Relaxed crystal structures

BiAlF6 (R-3), relaxed in r2SCAN:
{"group": "R-3", "cell": {"a": 5.199, "c": 14.194}, "sites": [["Al", "3a", 0, 0, 0], ["Bi", "3b", 0, 0, 0.5], ["F", "18f", 0.2811, 0.2857, 0.0739]]}

Bi(BF4)F2 (P4/nmm), relaxed in r2SCAN:
{"group": "P4/nmm", "origin": 1, "cell": {"a": 5.93, "c": 6.783}, "sites": [["Bi", "2c", 0, 0.5, 0.1286], ["B", "2b", 0, 0, 0.5], ["F", "4d", 0.25, 0.25, 0], ["F", "8i", 0, 0.1903, 0.3794]]}

Bi(BF4)F2 (P-42m), relaxed in r2SCAN:
{"group": "P-42m", "cell": {"a": 4.493, "c": 6.32}, "sites": [["Bi", "1a", 0, 0, 0], ["B", "1c", 0, 0, 0.5], ["F", "2e", 0.5, 0, 0], ["F", "4n", 0.1757, 0.1757, 0.3658]]}

BiF3 (P-3m1), relaxed in r2SCAN:
{"group": "P-3m1", "cell": {"a": 4.105, "c": 4.521}, "sites": [["Bi", "1a", 0, 0, 0], ["F", "1b", 0, 0, 0.5], ["F", "2d", "1/3", "2/3", 0.1027]]}

Bi3(BF4)2F7 (P-42m), relaxed in r2SCAN:
{"group": "P-42m", "cell": {"a": 4.463, "c": 17.129}, "sites": [["Bi", "1a", 0, 0, 0], ["Bi", "2g", 0, 0, 0.3726], ["B", "2g", 0, 0, 0.1847], ["F", "2e", 0.5, 0, 0], ["F", "4n", 0.177, 0.177, 0.1352], ["F", "4n", 0.1785, 0.1785, 0.7665], ["F", "4m", 0, 0.5, 0.3906], ["F", "1c", 0, 0, 0.5]]}

Na2BiF6 (P42/mnm), relaxed in r2SCAN:
{"group": "P4_2/mnm", "cell": {"a": 5.162, "c": 10.441}, "sites": [["Bi", "2a", 0, 0, 0], ["Na", "4e", 0, 0, 0.3349], ["F", "4f", 0.2932, 0.2932, 0], ["F", "8j", 0.3086, 0.3086, 0.3449]]}
